Relaxed structures from a DFT study of these cases:
- an O vacancy with added NH near the interface of amorphous HfO2 on amorphous InGa3Zn2O8
- an O vacancy near the interface of amorphous HfO2 on amorphous InGa3Zn2O8

They can include metastable forms and reference structures, such as a clean host or a free molecule. Learned potentials proposed many of the starting structures, and made any amorphous part.

A periodic cell (Ga30HHf40In10NO159Zn20, charge +1, net moment 1 μB), relaxed in r2SCAN:
261
Lattice="11 0 0 0 11 0 0 0 25.96" pbc="T T T"
O 6.272 8.416 0.007
Ga 0.866 4.855 0.184
O 0.632 1.338 0.387
Ga 1.805 9.37 0.549
O 4.515 5.746 0.734
O 4.282 10.992 0.664
O 0.494 8.096 0.848
O 10.272 5.843 0.947
O 3.436 8.46 0.909
Zn 4.773 1.89 0.981
In 9.749 2.436 1.092
O 7.702 9.97 1.315
Zn 7.287 0.853 1.712
O 1.825 5.517 1.674
O 7.175 5.857 1.701
Zn 7.076 7.97 1.768
In 9.792 9.807 1.817
O 1.051 10.377 1.947
Ga 1.409 1.294 2.135
O 6.223 2.616 2.135
Zn 5.705 4.571 2.06
Ga 4.497 9.77 2.088
O 3.161 2.026 2.18
Ga 0.505 6.782 2.272
O 9.016 7.78 2.33
O 0.596 3.034 2.388
In 3.465 6.763 2.447
O 9.343 0.857 2.472
O 8.909 3.726 2.549
Ga 8.895 5.614 2.51
Zn 2.617 3.841 2.69
O 5.228 8.072 2.848
O 5.771 0.051 2.985
O 1.712 7.852 3.165
O 4.235 4.888 3.366
O 3.35 10.155 3.489
Zn 7.557 2.869 3.603
O 10.586 5.804 3.562
Zn 4.058 1.005 3.694
Ga 1.508 9.659 3.73
Ga 0.151 4.07 3.883
O 10.307 9.627 3.986
O 1.17 0.752 4.076
O 8.171 6.039 4.276
In 10.08 0.78 4.499
In 9.053 7.939 4.479
Ga 6.738 10.626 4.467
O 1.886 4.265 4.57
Ga 5.442 7.86 4.696
O 7.092 8.862 4.701
O 8.019 0.934 4.947
O 3.474 6.887 4.866
O 10.221 2.955 5.022
O 6.616 3.525 5.099
Ga 3.464 5.035 5.144
O 3.686 1.953 5.266
Ga 7.211 5.169 5.523
O 1.619 9.323 5.6
O 5.886 6.408 5.701
O 5.867 0.2 5.992
In 1.907 1.23 6.014
Zn 5.067 2.882 6.148
Ga 2.753 8.017 6.102
O 4.566 8.672 6.341
O 9.714 7.885 6.459
O 10.806 0.304 6.567
Zn 0.003 9.298 6.669
Ga 7.443 1.072 6.763
Ga 10.424 3.359 6.792
O 4.07 4.51 6.824
Ga 4.732 10.354 7.127
O 7.944 5.159 7.243
O 1.049 2.646 7.304
O 10.528 5.112 7.293
O 3.031 0.011 7.408
Zn 5.64 7.214 7.383
O 6.29 2.284 7.568
O 9.069 2.269 7.557
Ga 9.129 6.57 7.594
O 2.019 7.413 7.686
O 8.291 10.708 7.795
Ga 9.907 0.588 8.204
Zn 0.987 5.817 8.173
O 7.378 7.579 8.271
In 7.674 3.579 8.633
O 5.755 10.323 8.648
Ga 4.196 4.654 8.739
O 0.367 9.784 8.674
Ga 7.434 9.367 8.836
O 4.516 6.655 8.852
Ga 2.172 10.329 8.893
Zn 1.75 2.641 9.013
Zn 5.399 1.59 9.181
O 3.742 2.877 9.162
O 10.163 6.876 9.209
Ga 2.828 7.384 9.426
O 6.005 4.623 9.536
O 2.374 5.447 9.559
O 3.429 9.166 9.582
O 1.902 0.771 9.956
O 9.849 0.936 10.042
Ga 10.726 8.642 10.03
O 7.116 2.089 10.089
In 6.263 6.636 10.141
O 8.928 9.21 10.156
O 8.983 4.034 10.34
O 6.438 8.787 10.505
Ga 9.668 5.729 10.586
O 1.343 7.809 10.609
Ga 4.862 9.893 10.627
O 4.774 0.713 10.746
O 1.146 3.144 10.768
Ga 8.255 1.002 11.012
Zn 0.453 0.397 11.117
In 3.251 1.993 11.235
O 8.091 6.422 11.233
Ga 1.865 4.828 11.363
Zn 7.256 3.537 11.524
O 3.52 4.021 11.737
O 0.069 5.397 11.67
Ga 7.904 9.027 11.701
O 5.064 6.675 11.848
O 0.075 9.575 11.869
In 10.292 3.126 12.01
H 7.971 6.796 12.172
O 7.593 10.746 12.211
O 4.598 9.421 12.381
O 8.273 2.11 12.517
Ga 1.165 8.039 12.506
Ga 4.723 5.063 12.555
O 10.934 1.247 12.774
O 2.752 0.926 12.941
O 2.164 6.333 12.852
O 6.283 4.195 12.957
O 7.685 7.941 13.141
Zn 5.689 8.038 13.16
O 1.205 3.68 13.386
O 10.614 7.416 13.435
Zn 10.389 10.412 13.482
Zn 3.494 10.233 13.624
N 9.691 4.188 13.765
Hf 0.322 5.54 13.896
Hf 7.363 0.885 14.111
Hf 1.463 1.865 14.143
O 2.13 8.643 14.059
O 4.367 5.266 14.412
Zn 9.021 7.447 14.598
O 5.658 2.07 14.697
Hf 3.22 6.943 14.734
O 8.907 10.704 14.68
O 4.974 7.967 14.943
Hf 5.864 4.067 15.041
O 0.567 10.92 15.081
O 6.119 10.645 15.268
O 8.35 2.134 15.401
O 1.723 5.673 15.41
O 2.889 2.362 15.534
O 3.333 10.564 15.528
O 7.45 5.082 15.604
O 0.128 2.37 15.666
O 10.147 5.926 15.652
Hf 9.274 4.01 15.895
Hf 9.873 0.863 16.112
Hf 4.58 1.019 16.124
O 7.992 7.988 16.09
Hf 1.589 9.503 16.164
Hf 6.174 8.901 16.443
O 2.733 7.72 16.605
O 0.019 8.138 16.686
O 5.457 3.973 17.012
Hf 0.738 6.252 17.12
Hf 1.817 3.035 17.177
O 0.018 4.16 17.158
O 5.512 7.204 17.535
O 10.141 10.405 17.492
O 5.944 1.225 17.604
Hf 9.155 8.521 17.743
O 8.477 4.289 17.753
Hf 6.885 5.632 17.8
O 3.509 1.935 17.909
O 9.509 1.865 17.888
O 4.954 9.732 17.936
O 7.509 9.722 17.901
O 2.162 10.135 17.893
O 2.246 4.847 18.044
Hf 3.713 8.094 18.45
O 1.039 1.773 18.518
O 8.27 6.876 18.656
Hf 5.294 2.873 18.797
O 10.78 5.8 18.94
Hf 10.07 3.672 18.962
O 1.677 7.529 18.977
Hf 10.092 0.439 19.249
Hf 6.423 10.971 19.226
Hf 2.696 0.526 19.326
O 6.105 4.787 19.421
O 10.16 8.475 19.539
O 3.865 6.487 19.692
O 6.932 2.115 19.787
Hf 1.803 5.638 19.944
O 4.645 0.953 19.991
O 3.262 9.443 20.092
O 8.38 10.831 20.116
O 0.794 10.817 20.187
O 0.76 3.906 20.33
O 8.873 4.562 20.307
O 4.215 3.466 20.439
O 9.883 2.097 20.465
Hf 9.483 6.541 20.463
Hf 0.99 8.799 20.52
O 6.15 9.774 20.926
O 2.38 1.632 21.122
Hf 4.76 5.346 21.195
Hf 7.604 3.278 21.289
O 0.427 6.82 21.279
O 8.059 7.714 21.312
Hf 0.573 2.291 21.549
O 2.677 5.613 21.761
Hf 8.111 9.658 21.807
Hf 4.383 9.066 21.87
O 10.282 9.487 21.934
Hf 4.223 2.031 22.006
O 6.653 4.927 21.993
O 5.306 7.205 22.024
O 2.296 8.462 22.154
O 6.237 2.156 22.503
O 9.158 5.77 22.506
O 4.239 10.983 22.522
O 8.717 2.824 22.92
O 4.254 3.988 22.907
Hf 7.246 6.71 22.958
O 0.498 3.488 23.131
Hf 1.639 6.787 23.089
O 0.442 0.946 23.233
O 7.182 8.744 23.477
O 8.677 10.782 23.489
Hf 10.669 10.165 23.746
Hf 9.678 4.379 23.854
O 3.179 1.732 24.021
O 0.34 8.221 23.979
O 4.273 8.937 24.015
Hf 7.113 2.22 24.407
O 3.1 6.368 24.417
O 0.312 5.803 24.515
O 5.792 5.979 24.465
Hf 3.931 10.876 24.559
O 6.075 0.332 24.695
Hf 1.281 2.183 24.677
Hf 4.145 4.492 24.793
O 8.443 6.665 24.762
O 8.037 3.964 25.027
O 1.922 10.316 24.954
Hf 7.499 9.97 25.145
O 5.434 3.018 25.408
Hf 10.188 7.369 25.397
Hf 4.631 7.469 25.355
O 10.676 3.502 25.522
O 2.335 3.828 25.483
O 9.604 9.436 25.502
Zn 7.207 5.503 25.8
O 8.216 1.308 25.887

A periodic cell (Ga30HHf40In10NO159Zn20, charge +1, net moment 1 μB), relaxed in r2SCAN:
261
Lattice="11 0 0 0 11 0 0 0 25.96" pbc="T T T"
O 6.299 8.39 0.005
Ga 0.865 4.852 0.202
O 0.63 1.335 0.372
Ga 1.813 9.36 0.549
O 4.514 5.745 0.728
O 4.276 10.988 0.657
O 0.555 8.038 0.807
O 3.451 8.46 0.91
Zn 4.763 1.888 0.991
O 10.268 5.833 0.951
In 9.734 2.438 1.093
O 7.687 9.967 1.331
Zn 7.276 0.856 1.727
O 1.83 5.506 1.688
O 7.177 5.868 1.713
Zn 7.079 7.973 1.794
In 9.779 9.822 1.835
O 1.026 10.363 1.931
Ga 1.397 1.292 2.13
O 6.217 2.614 2.138
Zn 5.716 4.572 2.089
Ga 4.496 9.771 2.094
O 3.152 2.024 2.178
Ga 0.503 6.775 2.274
O 9.042 7.787 2.326
O 0.586 3.032 2.382
O 9.332 0.865 2.475
O 8.885 3.717 2.546
Ga 8.894 5.601 2.526
In 3.463 6.765 2.464
Zn 2.632 3.837 2.703
O 5.226 8.073 2.859
O 5.762 0.051 2.991
O 1.7 7.855 3.165
O 4.243 4.896 3.374
O 3.332 10.161 3.472
Zn 7.555 2.853 3.625
O 10.585 5.793 3.562
Zn 4.047 1.002 3.701
Ga 1.493 9.662 3.731
Ga 0.169 4.067 3.891
O 10.308 9.639 3.99
O 1.167 0.75 4.063
O 8.167 6.045 4.283
In 10.08 0.794 4.51
In 9.067 7.939 4.486
Ga 6.74 10.632 4.472
O 1.902 4.269 4.567
Ga 5.452 7.862 4.711
O 7.103 8.866 4.684
O 8.013 0.955 4.942
O 3.47 6.893 4.87
O 10.23 2.959 5.023
O 6.6 3.541 5.093
Ga 3.475 5.043 5.165
O 3.681 1.95 5.27
Ga 7.213 5.173 5.542
O 1.629 9.337 5.601
O 5.882 6.408 5.715
O 5.873 0.204 5.994
In 1.909 1.204 6.02
Ga 2.762 8.028 6.112
Zn 5.065 2.876 6.16
O 4.581 8.67 6.351
O 9.742 7.886 6.45
O 10.809 0.315 6.564
Zn 0.01 9.312 6.679
Ga 7.449 1.078 6.772
Ga 10.449 3.376 6.794
O 4.08 4.505 6.842
Ga 4.751 10.349 7.138
O 1.066 2.638 7.297
O 10.529 5.128 7.269
O 7.928 5.171 7.27
O 3.049 0.006 7.416
Zn 5.665 7.207 7.413
O 6.302 2.298 7.57
O 9.091 2.293 7.564
Ga 9.115 6.597 7.605
O 2.049 7.427 7.7
O 8.31 10.728 7.795
Ga 9.918 0.614 8.217
Zn 0.938 5.877 8.215
O 7.408 7.617 8.232
In 7.691 3.575 8.654
O 0.401 9.807 8.664
O 5.78 10.372 8.653
Ga 4.206 4.637 8.765
O 4.56 6.624 8.89
Ga 7.46 9.382 8.871
Ga 2.205 10.318 8.908
Zn 1.77 2.624 9.007
Zn 5.447 1.513 9.18
O 3.764 2.846 9.171
O 10.212 6.879 9.184
Ga 2.864 7.377 9.435
O 6.01 4.571 9.617
O 2.375 5.444 9.55
O 3.475 9.162 9.585
O 1.946 0.764 9.975
O 7.189 1.984 10.045
Ga 10.733 8.653 9.996
O 9.891 0.986 10.057
O 8.959 9.268 10.132
In 6.318 6.602 10.203
O 8.87 4.124 10.421
O 6.44 8.785 10.506
Ga 9.573 5.838 10.64
O 1.363 7.827 10.594
O 1.069 3.148 10.719
Ga 4.893 9.873 10.671
O 4.846 0.703 10.816
Ga 8.275 0.859 11.022
Zn 0.486 0.401 11.132
In 3.296 1.975 11.226
O 8.153 6.788 11.192
Ga 1.804 4.811 11.315
Zn 7.125 3.399 11.488
O 0.032 5.423 11.646
O 3.456 4.009 11.715
Ga 7.98 8.709 11.706
In 10.221 3.098 11.913
O 5.063 6.671 11.884
O 0.093 9.577 11.859
O 7.773 10.567 12.23
O 4.559 9.395 12.41
O 8.16 2.02 12.518
Ga 4.652 5.061 12.53
Ga 1.146 8.036 12.489
O 10.868 1.24 12.775
O 2.143 6.33 12.84
O 2.689 0.921 12.912
O 6.161 4.089 12.928
Zn 5.693 8.052 13.205
O 1.182 3.673 13.364
O 10.597 7.436 13.445
O 7.607 8.134 13.411
Zn 10.286 10.386 13.422
Zn 3.411 10.228 13.588
N 9.712 4.114 13.717
Hf 0.283 5.539 13.845
Hf 7.362 0.752 14.073
Hf 1.409 1.867 14.116
O 2.093 8.62 14.068
H 7.645 5.203 14.213
O 4.276 5.177 14.402
Zn 8.991 7.501 14.618
O 5.571 1.94 14.704
Hf 3.174 6.91 14.718
O 8.883 10.595 14.735
Hf 5.698 3.901 14.994
O 4.935 7.877 14.991
O 7.495 4.907 15.124
O 0.519 10.908 15.083
O 6.086 10.567 15.28
O 8.326 2.033 15.365
O 1.683 5.642 15.381
O 2.849 2.309 15.544
O 3.27 10.503 15.501
O 0.052 2.365 15.635
O 10.123 5.861 15.606
Hf 9.367 3.87 15.83
Hf 9.844 0.8 16.101
Hf 1.546 9.48 16.14
Hf 4.57 0.857 16.177
O 7.932 7.776 16.231
Hf 6.16 8.838 16.431
O 2.652 7.678 16.605
O 10.94 8.122 16.676
O 5.605 4.056 16.985
Hf 0.697 6.241 17.071
Hf 1.817 3.02 17.182
O 0.025 4.138 17.157
O 8.419 4.407 17.547
O 10.094 10.401 17.534
O 5.967 1.247 17.61
O 5.448 7.241 17.616
Hf 9.124 8.51 17.789
O 4.887 9.808 17.817
O 3.523 1.949 17.921
O 9.485 1.913 17.86
Hf 6.84 5.718 17.92
O 7.469 9.708 17.895
O 2.154 10.104 17.881
O 2.237 4.848 18.034
Hf 3.641 8.143 18.44
O 1.032 1.722 18.48
Hf 5.301 2.884 18.784
O 8.207 6.92 18.78
Hf 10.002 3.719 18.924
O 10.729 5.823 18.902
O 1.634 7.559 18.989
Hf 10.09 0.493 19.246
Hf 6.429 10.99 19.228
Hf 2.685 0.518 19.326
O 6.038 4.845 19.451
O 10.133 8.466 19.569
O 3.808 6.526 19.715
O 6.924 2.15 19.793
Hf 1.776 5.665 19.919
O 4.647 0.951 19.984
O 3.262 9.473 20.087
O 8.38 10.848 20.114
O 8.756 4.588 20.2
O 0.774 10.826 20.182
O 0.7 3.923 20.269
O 4.23 3.458 20.436
O 9.845 2.148 20.463
Hf 9.468 6.536 20.478
Hf 0.95 8.81 20.542
O 6.152 9.772 20.924
O 2.359 1.664 21.099
Hf 4.716 5.351 21.211
Hf 7.609 3.281 21.326
O 0.411 6.818 21.28
O 8.076 7.722 21.355
Hf 0.551 2.337 21.544
O 2.631 5.574 21.75
Hf 8.113 9.666 21.823
Hf 4.375 9.064 21.869
O 10.285 9.505 21.942
Hf 4.211 2.033 22.003
O 6.625 4.917 22
O 5.304 7.202 22.029
O 2.296 8.445 22.143
O 9.136 5.692 22.441
O 6.229 2.151 22.502
O 4.217 10.982 22.511
O 4.237 3.988 22.91
O 8.7 2.833 22.962
Hf 7.238 6.693 22.954
O 0.471 3.513 23.126
Hf 1.631 6.771 23.089
O 0.432 0.958 23.218
O 7.213 8.727 23.503
O 8.681 10.784 23.503
Hf 10.676 10.172 23.761
Hf 9.636 4.415 23.908
O 3.161 1.728 24.01
O 0.316 8.211 23.96
O 4.284 8.939 24.013
Hf 7.1 2.202 24.421
O 3.112 6.373 24.398
O 0.316 5.802 24.522
O 5.801 5.975 24.469
Hf 3.917 10.875 24.555
O 6.062 0.318 24.682
Hf 1.265 2.198 24.666
O 8.502 6.53 24.711
Hf 4.141 4.492 24.804
O 1.909 10.294 24.941
O 8.023 3.923 25.094
Hf 7.497 9.977 25.164
O 5.415 3.002 25.404
Hf 10.192 7.369 25.405
Hf 4.639 7.47 25.361
O 10.672 3.5 25.527
O 2.328 3.833 25.478
O 9.604 9.42 25.519
Zn 7.194 5.491 25.818
O 8.202 1.267 25.887

A periodic cell (Ga30HHf40In10NO159Zn20, charge +1, net moment 1 μB), relaxed in r2SCAN:
261
Lattice="11 0 0 0 11 0 0 0 25.96" pbc="T T T"
O 6.301 8.402 0.012
Ga 0.879 4.848 0.203
O 0.631 1.325 0.365
Ga 1.826 9.353 0.55
O 4.524 5.744 0.737
O 4.285 10.989 0.659
O 0.568 8.035 0.811
O 3.463 8.46 0.913
Zn 4.776 1.889 0.985
O 10.286 5.831 0.951
In 9.737 2.441 1.083
O 7.71 9.962 1.335
Zn 7.289 0.856 1.72
O 1.845 5.508 1.691
O 7.192 5.872 1.711
Zn 7.099 7.974 1.787
In 9.802 9.825 1.828
O 1.048 10.365 1.931
Ga 1.41 1.297 2.115
O 6.231 2.62 2.137
Zn 5.728 4.576 2.085
Ga 4.512 9.772 2.089
O 3.166 2.027 2.171
Ga 0.521 6.779 2.275
O 9.064 7.788 2.323
O 0.601 3.037 2.369
O 9.35 0.869 2.468
O 8.908 3.726 2.547
Ga 8.912 5.61 2.52
In 3.477 6.767 2.466
Zn 2.649 3.839 2.698
O 5.242 8.079 2.854
O 5.779 0.058 2.978
O 1.718 7.862 3.165
O 4.256 4.898 3.376
O 3.357 10.164 3.477
Zn 7.57 2.863 3.616
O 10.603 5.8 3.563
Zn 4.062 1.01 3.692
Ga 1.517 9.671 3.728
Ga 0.184 4.072 3.874
O 10.324 9.652 3.988
O 1.19 0.764 4.053
O 8.185 6.064 4.272
In 10.103 0.81 4.495
In 9.081 7.955 4.477
Ga 6.763 10.652 4.457
O 1.914 4.258 4.569
Ga 5.468 7.887 4.7
O 7.12 8.887 4.682
O 8.037 0.975 4.926
O 3.475 6.893 4.87
O 10.252 2.974 5.021
O 6.623 3.562 5.086
Ga 3.482 5.045 5.16
O 3.704 1.968 5.259
Ga 7.224 5.199 5.526
O 1.642 9.342 5.596
O 5.898 6.436 5.704
O 5.894 0.235 5.973
In 1.922 1.249 6.006
Zn 5.088 2.895 6.144
Ga 2.766 8.029 6.106
O 4.585 8.694 6.329
O 9.752 7.91 6.445
O 10.838 0.345 6.546
Zn 0.019 9.339 6.656
Ga 7.484 1.099 6.755
Ga 10.469 3.403 6.788
O 4.107 4.524 6.835
Ga 4.749 10.382 7.097
O 1.083 2.67 7.303
O 10.543 5.148 7.3
O 7.942 5.209 7.252
O 3.052 0.038 7.399
Zn 5.667 7.245 7.393
O 6.333 2.323 7.55
O 9.122 2.308 7.556
Ga 9.139 6.621 7.6
O 2.057 7.44 7.7
O 8.344 10.761 7.789
Ga 9.969 0.628 8.217
O 7.413 7.648 8.227
Zn 0.943 5.905 8.256
In 7.722 3.604 8.615
O 0.391 9.854 8.646
O 5.793 10.4 8.601
Ga 4.241 4.67 8.755
Ga 7.458 9.425 8.842
O 4.575 6.646 8.874
Ga 2.204 10.355 8.892
Zn 1.765 2.681 9.015
Zn 5.504 1.507 9.141
O 3.781 2.887 9.142
O 10.216 6.929 9.19
Ga 2.872 7.409 9.43
O 6.049 4.595 9.616
O 2.394 5.488 9.589
O 3.48 9.193 9.555
O 1.957 0.792 9.973
O 7.235 2 10.02
Ga 10.724 8.719 9.997
O 9.963 1.023 10.064
In 6.365 6.645 10.145
O 8.944 9.347 10.123
O 8.906 4.156 10.368
O 6.432 8.831 10.479
Ga 9.583 5.869 10.64
O 1.355 7.88 10.58
Ga 4.882 9.902 10.659
O 4.881 0.727 10.767
O 1.18 3.179 10.775
Ga 8.331 0.868 10.977
In 3.35 2.035 11.144
Zn 0.542 0.471 11.204
O 8.173 6.842 11.179
Zn 7.272 3.436 11.414
Ga 1.875 4.873 11.379
O 3.565 4.045 11.742
O 0.016 5.38 11.653
Ga 7.959 8.782 11.681
O 0.069 9.627 11.842
O 5.149 6.711 11.851
In 10.306 3.129 11.977
O 7.709 10.649 12.204
O 4.495 9.409 12.38
O 8.309 2.056 12.467
Ga 4.727 5.138 12.537
Ga 1.131 8.068 12.471
O 2.115 6.348 12.785
O 2.879 1.046 12.889
O 0.052 1.316 12.907
O 6.298 4.14 12.936
Zn 5.683 8.118 13.176
O 1.2 3.744 13.394
H 6.993 4.661 13.384
O 10.598 7.432 13.398
O 7.592 8.218 13.378
Zn 10.292 10.43 13.434
N 9.387 4.276 13.608
Zn 3.401 10.278 13.588
Hf 0.187 5.511 13.839
Hf 7.408 0.86 14.044
O 2.111 8.659 14.026
Hf 1.721 2.019 14.149
O 4.26 5.282 14.323
Zn 8.987 7.577 14.539
Hf 3.123 6.958 14.675
O 8.823 10.701 14.734
O 5.719 1.945 14.849
O 4.898 7.914 14.94
O 0.291 10.545 15.089
O 6.121 10.501 15.202
O 8.573 2.17 15.261
Hf 5.167 3.804 15.338
O 1.589 5.73 15.308
O 3.019 10.862 15.407
O 3.149 2.874 15.485
O 6.959 4.864 15.609
O 9.972 5.918 15.554
Hf 8.855 4.161 15.735
O 0.663 1.917 15.862
Hf 9.947 0.827 16.092
O 7.992 7.854 16.168
Hf 1.506 9.436 16.161
Hf 4.718 0.583 16.267
Hf 6.176 8.751 16.36
O 2.669 7.689 16.572
O 10.928 8.069 16.755
O 10.909 4.041 16.955
Hf 0.576 6.139 17.031
Hf 1.854 2.978 17.206
O 5.152 4.035 17.263
O 4.736 9.808 17.461
O 9.982 10.384 17.536
O 5.45 7.226 17.597
O 6.026 1.208 17.691
O 8.368 4.311 17.695
Hf 9.071 8.492 17.81
O 3.485 1.78 17.868
O 9.53 1.845 17.865
Hf 6.752 5.599 17.884
O 2.089 10.095 17.898
O 2.107 4.857 17.977
O 7.345 9.621 17.985
Hf 3.628 8.099 18.41
O 1.033 1.782 18.652
O 8.156 6.832 18.722
Hf 5.247 2.782 18.9
Hf 10.037 3.651 18.852
O 10.704 5.762 18.867
O 1.655 7.557 19.03
Hf 10.153 0.471 19.247
Hf 6.548 0.019 19.337
Hf 2.686 0.474 19.345
O 6.097 4.718 19.524
O 3.82 6.424 19.636
O 10.091 8.397 19.584
O 6.96 2.092 19.858
Hf 1.773 5.654 19.909
O 4.666 0.937 20.004
O 3.447 9.445 20.012
O 8.452 10.816 20.149
O 8.836 4.509 20.226
O 0.808 10.745 20.193
O 0.719 3.932 20.289
O 9.868 2.106 20.466
O 4.141 3.435 20.466
Hf 9.432 6.468 20.451
Hf 0.884 8.748 20.555
O 6.207 9.795 20.982
O 2.368 1.594 21.143
Hf 4.721 5.33 21.201
Hf 7.622 3.297 21.33
O 0.384 6.759 21.282
O 8.071 7.685 21.347
Hf 0.572 2.341 21.518
O 2.652 5.593 21.737
Hf 4.404 9.056 21.855
Hf 8.157 9.625 21.853
O 6.615 4.909 22.034
O 5.304 7.191 22
O 10.302 9.458 21.968
Hf 4.195 2.021 22.054
O 2.31 8.431 22.085
O 9.113 5.668 22.447
O 6.214 2.155 22.522
O 4.226 10.965 22.523
O 4.227 3.99 22.924
O 8.694 2.822 22.973
Hf 7.246 6.674 22.961
O 0.472 3.5 23.126
Hf 1.651 6.765 23.081
O 0.442 0.95 23.222
O 7.237 8.708 23.518
O 8.711 10.765 23.516
Hf 10.71 10.166 23.778
Hf 9.649 4.399 23.905
O 3.174 1.715 24.027
O 0.36 8.206 23.971
O 4.286 8.92 24.01
Hf 7.103 2.201 24.419
O 3.118 6.369 24.405
O 0.33 5.792 24.514
O 5.81 5.976 24.479
Hf 3.93 10.854 24.559
O 6.075 0.306 24.684
Hf 1.268 2.192 24.659
O 8.518 6.528 24.719
Hf 4.147 4.493 24.814
O 1.917 10.286 24.942
O 8.042 3.91 25.111
Hf 7.518 9.976 25.168
O 5.425 3.005 25.408
Hf 10.215 7.358 25.4
Hf 4.651 7.467 25.366
O 10.687 3.498 25.529
O 2.339 3.825 25.484
O 9.633 9.414 25.526
Zn 7.213 5.483 25.817
O 8.21 1.256 25.886
